Relaxed surfaces of KF (P63/mmc)

Miller indices refer to the conventional cell with roughly a = 3.7 Å, c = 12.6 Å. A slab's termination, or an adsorbate's site, needn't be the most stable one. Unless it was free, the lattice is the bulk crystal's, which may come from another functional.

A (10-10) slab (16 F and 16 K atoms), relaxed in r2SCAN:
32
Lattice="3.702 0 0 0 12.6442 0 0 0 29.4527" pbc="T T F"
K 1.851 9.483 8.11
F 0 7.915 8.895
F 0 11.051 8.895
K 1.851 0.005 9.963
K 1.851 6.317 9.963
F 0 1.442 11.006
F 0 4.88 11.006
K 0 9.483 11.131
K 1.851 3.161 11.856
F 1.851 7.892 12.065
F 1.851 11.075 12.065
K 0 0.004 13.156
K 0 6.318 13.156
F 1.851 1.572 14.162
F 1.851 4.75 14.162
K 1.851 9.483 14.289
K 0 3.161 15.164
F 0 7.894 15.291
F 0 11.072 15.291
K 1.851 6.326 16.297
K 1.851 12.64 16.297
F 0 1.57 17.388
F 0 4.753 17.388
K 0 9.483 17.596
K 1.851 3.161 18.321
F 1.851 7.764 18.447
F 1.851 11.203 18.447
K 0 6.327 19.489
K 0 12.639 19.489
F 1.851 1.593 20.558
F 1.851 4.729 20.558
K 0 3.161 21.343

A (11-28) slab (36 F and 36 K atoms), relaxed in r2SCAN:
72
Lattice="6.412 0 0 0 19.4718 0 0 0 25.2018" pbc="T T F"
K 6.355 1.448 7.815
K 1.826 6.324 7.837
K 0.057 11.184 7.815
K 4.586 16.06 7.837
F 0.908 3.853 7.855
F 1.006 8.76 7.888
F 5.504 13.588 7.855
F 5.406 18.495 7.888
F 4.04 7.069 8.981
K 3.115 9.596 9.023
F 2.372 16.805 8.981
K 3.297 19.332 9.023
F 4.324 2.281 9.061
K 5.266 4.763 9.054
F 2.088 12.017 9.061
K 1.146 14.499 9.054
F 1.136 0.916 10.094
K 2.156 3.372 10.114
K 6.26 8.216 10.139
F 5.276 10.652 10.094
K 4.256 13.107 10.114
K 0.152 17.952 10.139
F 0.979 5.84 10.228
F 5.433 15.576 10.228
K 5.401 1.94 11.423
F 4.28 4.387 11.421
K 3.141 6.795 11.418
F 2.068 9.223 11.37
K 1.011 11.676 11.423
F 2.132 14.123 11.421
K 3.271 16.531 11.418
F 4.344 18.959 11.37
K 2.202 0.527 12.601
F 1.131 2.955 12.609
K 0 5.395 12.601
F 5.281 7.835 12.593
K 4.21 10.263 12.601
F 5.281 12.691 12.609
K 0 15.131 12.601
F 1.131 17.571 12.593
F 4.344 1.568 13.831
K 3.271 3.996 13.784
F 2.132 6.403 13.781
K 1.011 8.85 13.779
F 2.068 11.304 13.831
K 3.141 13.731 13.784
F 4.28 16.139 13.781
K 5.401 18.586 13.779
F 5.433 4.95 14.974
F 0.979 14.686 14.974
F 1.136 0.139 15.108
K 0.152 2.574 15.063
K 4.256 7.419 15.087
F 5.276 9.875 15.108
K 6.26 12.31 15.063
K 2.156 17.155 15.087
K 1.146 6.027 16.148
F 2.088 8.51 16.141
K 5.266 15.763 16.148
F 4.324 18.246 16.141
K 3.297 1.195 16.179
F 2.372 3.721 16.221
K 3.115 10.931 16.179
F 4.04 13.457 16.221
F 5.406 2.031 17.314
F 5.504 6.938 17.347
F 1.006 11.767 17.314
F 0.908 16.674 17.347
K 4.586 4.467 17.365
K 0.057 9.343 17.387
K 1.826 14.203 17.365
K 6.355 19.078 17.387

A (10-13) slab (32 F and 32 K atoms), relaxed in r2SCAN with the first 22 atoms held:
64
Lattice="7.404 0 0 1.851 15.8865 0 0 0 25.7667" pbc="T T F"
K 1.851 3.019 11.066
K 5.553 3.019 11.066
F 3.702 8.72 11.374
F 7.404 8.72 11.374
K 3.702 6.182 12.129
K 7.404 6.182 12.129
F 3.702 3.643 12.883
F 7.404 3.643 12.883
K 1.851 9.345 13.192
K 5.553 9.345 13.192
F 3.702 11.263 13.309
F 7.404 11.263 13.309
K 1.851 13.154 13.405
K 5.553 13.154 13.405
F 3.702 15.046 13.5
F 7.404 15.046 13.5
K 3.702 1.078 13.617
K 7.404 1.078 13.617
F 1.851 6.779 13.926
F 5.553 6.779 13.926
K 1.851 4.241 14.68
K 5.553 4.241 14.68
F 7.403 7.205 8.029
K 1.852 13.195 8.235
K 5.552 13.19 8.23
F 3.698 15.004 8.224
F 7.408 15.003 8.225
K 3.702 1.024 8.298
K 7.404 1.072 8.285
F 1.88 2.898 8.424
F 5.524 2.898 8.425
K 3.702 4.721 8.574
K 7.404 4.846 8.578
F 1.859 10.813 8.985
F 5.544 10.811 8.984
K 1.741 8.302 9.462
K 5.662 8.3 9.463
F 1.929 5.546 10.278
F 5.475 5.546 10.278
K 3.703 11.28 10.677
K 7.403 11.305 10.673
F 1.849 13.301 10.796
F 5.555 13.306 10.786
F 3.701 1.114 10.94
F 7.404 1.119 10.917
K 3.699 15.115 10.887
K 7.407 15.119 10.887
F 1.753 1.68 15.556
F 5.651 1.68 15.556
K 3.703 7.319 15.765
K 7.403 7.347 15.76
F 1.853 9.271 15.845
F 5.551 9.272 15.847
F 5.553 12.952 15.946
K 3.692 11.119 15.961
K 7.414 11.122 15.962
F 1.85 13.11 16.053
K 3.816 14.828 16.212
K 7.289 14.829 16.212
F 3.702 4.77 16.357
F 7.404 4.819 16.371
K 3.702 2.369 17.113
K 7.404 2.539 17.142
F 3.701 0.015 17.686

A (21-30) slab (36 F and 36 K atoms), relaxed in r2SCAN:
72
Lattice="9.7945 0 0 0 12.6442 0 0 0 26.8697" pbc="T T F"
K 2.395 9.483 7.963
F 4.224 7.792 8.364
F 4.224 11.174 8.364
K 6.215 0.082 8.674
K 6.215 6.24 8.674
F 8.255 1.488 9.139
F 8.255 4.834 9.139
K 8.594 9.483 9.186
K 0.289 3.161 9.416
F 0.807 7.964 9.444
F 0.807 11.003 9.444
K 2.783 6.364 9.875
K 2.783 12.602 9.875
K 4.959 9.483 10.217
F 4.834 1.461 10.28
F 4.834 4.862 10.28
K 6.824 3.161 10.541
F 7.057 7.903 10.539
F 7.057 11.064 10.539
K 9.116 6.345 10.988
K 9.116 12.621 10.988
F 1.355 1.589 11.323
F 1.355 4.733 11.323
K 1.46 9.483 11.521
K 3.473 3.161 11.723
F 3.521 7.888 11.874
F 3.521 11.079 11.874
K 5.623 6.344 12.246
K 5.623 12.622 12.246
F 7.679 1.568 12.619
F 7.679 4.754 12.619
K 7.717 9.483 12.678
K 9.754 3.161 12.98
F 0.011 7.885 13.053
F 0.011 11.082 13.053
K 2.099 0 13.435
K 2.099 6.322 13.435
F 4.187 1.563 13.817
F 4.187 4.76 13.817
K 4.238 9.483 13.89
K 6.275 3.161 14.191
F 6.313 7.89 14.251
F 6.313 11.076 14.251
K 8.37 0.022 14.624
K 8.37 6.3 14.624
F 0.676 1.566 14.995
F 0.676 4.757 14.995
K 0.725 9.483 15.147
K 2.738 3.161 15.349
F 2.843 7.911 15.547
F 2.843 11.055 15.547
K 4.876 0.023 15.882
K 4.876 6.299 15.882
F 6.935 1.581 16.331
F 6.935 4.742 16.331
K 7.168 9.483 16.328
F 9.159 7.783 16.59
F 9.159 11.184 16.59
K 9.033 3.161 16.652
K 1.414 0.042 16.995
K 1.414 6.28 16.995
F 3.391 1.642 17.426
F 3.391 4.68 17.426
K 3.909 9.483 17.454
K 5.398 3.161 17.683
F 5.737 7.81 17.731
F 5.737 11.156 17.731
K 7.777 6.404 18.196
K 7.777 12.563 18.196
F 9.768 1.47 18.506
F 9.768 4.852 18.506
K 1.803 3.161 18.906
